Relaxed surfaces of ZnZr6N3 (P21/m)

Miller indices refer to the conventional cell with roughly a = 10.1 Å, b = 3.3 Å, c = 10.4 Å, beta = 108.5°. A slab's termination, or an adsorbate's site, needn't be the most stable one. Unless it was free, the lattice is the bulk crystal's, which may come from another functional.

A (20-1) slab with S added as an adsorbate (N24SZn8Zr48), relaxed in RPBE with the first 40 atoms held:
81
Lattice="6.546 0 0 0 20.0529 0 0 0 23.5997" pbc="T T F"
Zn 2.455 3.687 6.339
Zn 5.728 3.687 6.339
Zr 0.818 12.387 6.348
Zr 4.091 12.387 6.348
Zr 2.455 15.258 6.732
Zr 5.728 15.258 6.732
N 2.455 19.724 6.942
N 5.728 19.724 6.942
Zr 0.818 1.159 7.012
Zr 4.091 1.159 7.012
Zr 0.818 9.059 7.049
Zr 4.091 9.059 7.049
N 2.455 7.505 7.127
N 5.728 7.505 7.127
Zr 0.818 6.027 7.284
Zr 4.091 6.027 7.284
Zr 0.818 18.139 7.254
Zr 4.091 18.139 7.254
N 2.455 13.117 7.589
N 5.728 13.117 7.589
N 0.818 15.998 8.072
N 4.091 15.998 8.072
Zr 2.455 11.089 8.75
Zr 5.728 11.089 8.75
Zr 0.818 13.881 8.969
Zr 4.091 13.881 8.969
Zr 2.455 3.112 9.069
Zr 5.728 3.112 9.069
N 0.818 1.572 9.184
N 4.091 1.572 9.184
N 0.818 9.573 9.24
N 4.091 9.573 9.24
Zr 2.455 19.955 9.338
Zr 5.728 19.955 9.338
Zr 2.455 8.005 9.582
Zr 5.728 8.005 9.582
Zr 2.455 16.577 9.604
Zr 5.728 16.577 9.604
Zn 0.818 5.532 9.994
Zn 4.091 5.532 9.994
Zn 2.455 12.706 11.104
Zn 5.728 12.704 11.1
Zr 0.816 1.661 11.494
Zr 4.094 1.661 11.494
Zr 0.818 10.228 11.511
Zr 4.091 10.228 11.511
Zr 0.819 18.334 11.761
Zr 4.091 18.334 11.761
N 2.455 8.664 11.851
N 5.728 8.653 11.856
N 2.455 16.661 11.911
N 5.728 16.665 11.914
Zr 0.818 15.12 12.03
Zr 4.092 15.12 12.03
Zr 2.455 4.347 12.136
Zr 5.728 4.341 12.123
Zr 0.825 7.135 12.35
Zr 4.084 7.135 12.35
N 5.728 2.214 13.003
N 2.455 2.243 13.069
N 0.838 5.102 13.526
N 4.072 5.102 13.526
Zr 2.455 0.074 13.804
Zr 5.728 0.106 13.835
Zr 2.455 12.214 13.816
Zr 5.728 12.213 13.809
Zr 2.455 9.197 14.036
Zr 5.728 9.184 14.042
N 0.813 10.736 13.973
N 4.097 10.736 13.973
Zr 2.455 17.073 14.084
Zr 5.728 17.081 14.084
N 0.819 18.566 14.15
N 4.09 18.566 14.15
Zr 0.816 2.984 14.411
Zr 4.093 2.984 14.411
Zr 5.728 5.869 14.71
Zr 2.455 5.835 14.805
Zn 0.806 14.551 14.76
Zn 4.103 14.551 14.76
S 2.455 3.708 16.314

A (100) slab with Zr2 beyond the crystal's formula (N24Zn8Zr50), relaxed in r2SCAN:
82
Lattice="3.2512 0 0 0 20.5998 0 0 0 34.9166" pbc="T T F"
Zr 2.438 8.867 7.924
Zr 0.813 1.665 8.602
Zr 0.813 11.662 8.552
Zn 0.813 6.761 8.923
Zn 0.813 16.822 8.939
N 2.438 0.336 9.259
Zr 2.438 4.202 9.428
Zr 2.438 14.356 9.36
N 2.438 10.496 9.453
N 0.813 13.192 10.234
Zr 0.813 19.67 10.216
N 0.813 2.95 10.32
Zr 0.813 9.355 10.542
Zr 2.438 17.078 11.225
Zr 2.438 1.611 11.273
Zr 2.438 11.93 11.258
Zr 2.438 6.747 11.353
Zr 0.813 14.509 12.135
N 0.813 18.382 12.11
Zr 0.813 4.154 12.218
N 0.813 7.989 12.277
N 2.438 15.763 13.081
Zr 2.438 19.621 13.09
N 2.438 5.394 13.174
Zr 2.438 9.264 13.269
Zr 0.813 17.018 13.932
Zr 0.813 6.643 14.041
Zr 0.813 11.813 14.218
Zr 0.813 1.512 14.268
Zr 2.438 14.413 14.926
Zr 2.438 4.067 15.008
N 2.438 0.195 15.214
N 2.438 10.517 15.236
Zr 0.813 9.272 16.006
Zr 0.813 19.55 15.962
N 0.813 2.955 16.13
N 0.813 13.309 16.054
Zn 2.438 16.913 16.342
Zn 2.438 6.573 16.38
Zr 2.438 12.099 17.023
Zr 2.438 1.747 17.092
Zr 0.813 14.941 17.825
Zr 0.813 4.589 17.893
Zn 0.813 10.115 18.537
Zn 0.813 20.375 18.574
N 2.438 13.733 18.786
N 2.438 3.38 18.863
Zr 2.438 7.416 18.911
Zr 2.438 17.738 18.954
N 0.813 6.171 19.68
N 0.813 16.493 19.702
Zr 0.813 12.621 19.909
Zr 0.813 2.276 19.991
Zr 2.438 15.176 20.648
Zr 2.438 4.875 20.698
Zr 2.438 10.045 20.876
Zr 2.438 20.27 20.985
Zr 0.813 7.425 21.648
N 0.813 11.294 21.743
N 0.813 0.926 21.835
Zr 0.813 17.667 21.827
N 2.438 8.699 22.64
Zr 2.438 12.535 22.698
Zr 2.438 2.179 22.782
N 2.438 18.906 22.807
Zr 0.813 9.941 23.563
Zr 0.813 15.077 23.644
Zr 0.813 4.759 23.659
Zr 0.813 20.21 23.691
Zr 2.438 7.334 24.374
N 2.438 13.739 24.597
N 2.438 3.497 24.682
Zr 2.438 17.618 24.701
N 0.813 6.192 25.464
Zr 0.813 12.486 25.489
Zr 0.813 2.332 25.557
N 0.813 16.352 25.658
Zn 2.438 9.928 25.994
Zn 2.438 20.466 25.978
Zr 2.438 15.024 26.315
Zr 2.438 5.026 26.365
Zr 0.813 7.821 26.993

A (100) slab with Zr2 beyond the crystal's formula (N6Zn2Zr14), relaxed in r2SCAN:
22
Lattice="3.2512 0 0 0 10.2999 0 0 0 25.3711" pbc="T T F"
Zr 2.438 8.895 7.961
Zr 0.813 1.433 8.527
Zn 0.813 6.755 8.92
Zr 2.438 4.186 9.312
N 2.438 0.263 9.431
N 0.813 2.982 10.166
Zr 0.813 9.428 10.554
Zr 2.438 1.708 11.214
Zr 2.438 6.812 11.328
Zr 0.813 4.235 12.082
N 0.813 8.03 12.259
N 2.438 5.464 13.112
Zr 2.438 9.259 13.289
Zr 0.813 6.682 14.043
Zr 0.813 1.486 14.157
Zr 2.438 4.066 14.817
N 2.438 0.212 15.205
N 0.813 2.931 15.94
Zr 0.813 9.308 16.059
Zn 2.438 6.739 16.451
Zr 2.438 1.761 16.844
Zr 0.813 4.599 17.41

A (100) slab with Zn2 beyond the crystal's formula (N24Zn10Zr48), relaxed in r2SCAN:
82
Lattice="3.2512 0 0 0 20.5998 0 0 0 36.2526" pbc="T T F"
Zn 2.438 3 7.485
Zr 0.813 1.511 9.223
Zr 0.813 11.911 9.298
Zn 0.813 6.548 9.671
Zn 0.813 16.823 9.659
N 2.438 0.234 9.961
N 2.438 10.591 9.97
Zr 2.438 4.118 10.094
Zr 2.438 14.4 10.121
N 0.813 2.903 10.938
Zr 0.813 9.348 10.935
Zr 0.813 19.62 10.948
N 0.813 13.191 11.03
Zr 2.438 1.598 11.941
Zr 2.438 6.782 11.957
Zr 2.438 11.886 11.984
Zr 2.438 17.047 11.956
Zr 0.813 4.188 12.831
N 0.813 8.078 12.827
N 0.813 18.347 12.839
Zr 0.813 14.476 12.883
N 2.438 5.448 13.787
Zr 2.438 9.317 13.8
N 2.438 15.743 13.822
Zr 2.438 19.601 13.799
Zr 0.813 6.708 14.639
Zr 0.813 17.005 14.657
Zr 0.813 1.514 14.9
Zr 0.813 11.828 14.948
Zr 2.438 4.1 15.614
Zr 2.438 14.409 15.672
N 2.438 0.201 15.872
N 2.438 10.507 15.9
Zr 0.813 9.262 16.646
Zr 0.813 19.561 16.63
N 0.813 2.986 16.736
N 0.813 13.295 16.788
Zn 2.438 6.6 17.025
Zn 2.438 16.9 17.049
Zr 2.438 1.775 17.699
Zr 2.438 12.078 17.75
Zr 0.813 4.61 18.503
Zr 0.813 14.914 18.554
Zn 0.813 10.089 19.228
Zn 0.813 20.388 19.204
N 2.438 3.394 19.465
N 2.438 13.702 19.517
Zr 2.438 7.426 19.607
Zr 2.438 17.727 19.623
N 0.813 6.181 20.353
N 0.813 16.488 20.381
Zr 0.813 2.28 20.581
Zr 0.813 12.588 20.639
Zr 2.438 4.86 21.304
Zr 2.438 15.174 21.353
Zr 2.438 9.98 21.613
Zr 2.438 20.284 21.595
N 0.813 0.945 22.431
Zr 0.813 7.371 22.453
N 0.813 11.24 22.466
Zr 0.813 17.687 22.454
Zr 2.438 2.212 23.369
N 2.438 8.61 23.426
Zr 2.438 12.5 23.422
N 2.438 18.941 23.413
Zr 0.813 4.802 24.269
Zr 0.813 9.907 24.296
Zr 0.813 15.09 24.311
Zr 0.813 20.242 24.296
N 2.438 3.497 25.223
Zr 2.438 7.34 25.317
N 2.438 13.786 25.314
Zr 2.438 17.668 25.305
Zr 0.813 2.288 26.131
Zr 0.813 12.57 26.159
N 0.813 6.097 26.283
N 0.813 16.454 26.291
Zn 2.438 10.14 26.582
Zn 2.438 20.465 26.594
Zr 2.438 4.777 26.954
Zr 2.438 15.177 27.029
Zn 0.813 13.689 28.768

A (100) slab with Zn2Zr2 beyond the crystal's formula (N12Zn6Zr26), relaxed in r2SCAN:
44
Lattice="3.2512 0 0 0 20.5998 0 0 0 26.7071" pbc="T T F"
Zn 2.438 2.992 7.429
Zr 2.438 8.926 8.616
Zr 0.813 1.547 9.174
Zr 0.813 11.729 9.246
Zn 0.813 6.819 9.591
Zn 0.813 16.852 9.669
N 2.438 0.271 9.934
Zr 2.438 4.256 9.996
N 2.438 10.558 10.133
Zr 2.438 14.41 10.099
N 0.813 3.004 10.826
N 0.813 13.243 10.949
Zr 0.813 19.665 10.947
Zr 0.813 9.418 11.235
Zr 2.438 1.675 11.85
Zr 2.438 11.974 11.941
Zr 2.438 6.824 12.001
Zr 2.438 17.058 11.984
Zr 0.813 4.228 12.736
N 0.813 18.343 12.844
N 0.813 8.037 12.943
Zr 0.813 14.506 12.92
N 2.438 5.457 13.765
Zr 2.438 19.588 13.787
N 2.438 15.751 13.863
Zr 2.438 9.266 13.971
Zr 0.813 6.671 14.706
Zr 0.813 17.036 14.724
Zr 0.813 1.52 14.766
Zr 0.813 11.819 14.857
Zr 2.438 4.076 15.472
N 2.438 0.251 15.758
Zr 2.438 14.429 15.76
N 2.438 10.49 15.881
N 0.813 2.936 16.574
Zr 0.813 19.684 16.608
Zr 0.813 9.238 16.711
N 0.813 13.223 16.773
Zn 2.438 17.242 17.038
Zn 2.438 6.675 17.116
Zr 2.438 1.765 17.461
Zr 2.438 11.947 17.533
Zr 0.813 4.568 18.091
Zn 0.813 10.502 19.278

A (100) slab with Zn2Zr4 beyond the crystal's formula (N12Zn6Zr28), relaxed in r2SCAN:
46
Lattice="3.2512 0 0 0 20.5998 0 0 0 26.7071" pbc="T T F"
Zn 2.438 2.8 7.416
Zr 2.438 19.198 8.621
Zr 2.438 8.901 8.657
Zr 0.813 1.403 9.178
Zr 0.813 11.742 9.211
Zn 0.813 6.776 9.612
Zn 0.813 17.069 9.589
Zr 2.438 4.206 9.934
Zr 2.438 14.5 9.98
N 2.438 0.229 10.112
N 2.438 10.575 10.121
N 0.813 2.994 10.784
N 0.813 13.291 10.838
Zr 0.813 19.734 11.244
Zr 0.813 9.445 11.255
Zr 2.438 1.72 11.88
Zr 2.438 12.023 11.898
Zr 2.438 6.841 11.998
Zr 2.438 17.122 11.992
Zr 0.813 4.241 12.713
Zr 0.813 14.551 12.742
N 0.813 18.329 12.937
N 0.813 8.042 12.955
N 2.438 5.452 13.752
N 2.438 15.764 13.77
Zr 2.438 9.253 13.994
Zr 2.438 19.543 13.966
Zr 0.813 6.653 14.709
Zr 0.813 16.972 14.715
Zr 0.813 1.471 14.809
Zr 0.813 11.774 14.827
Zr 2.438 4.049 15.452
Zr 2.438 14.359 15.463
N 2.438 0.203 15.869
N 2.438 10.5 15.923
N 0.813 2.919 16.587
N 0.813 13.265 16.595
Zr 0.813 19.594 16.727
Zr 0.813 9.288 16.773
Zn 2.438 6.718 17.095
Zn 2.438 17.025 17.118
Zr 2.438 1.752 17.496
Zr 2.438 12.091 17.529
Zr 0.813 4.593 18.05
Zr 0.813 14.896 18.086
Zn 0.813 10.694 19.291
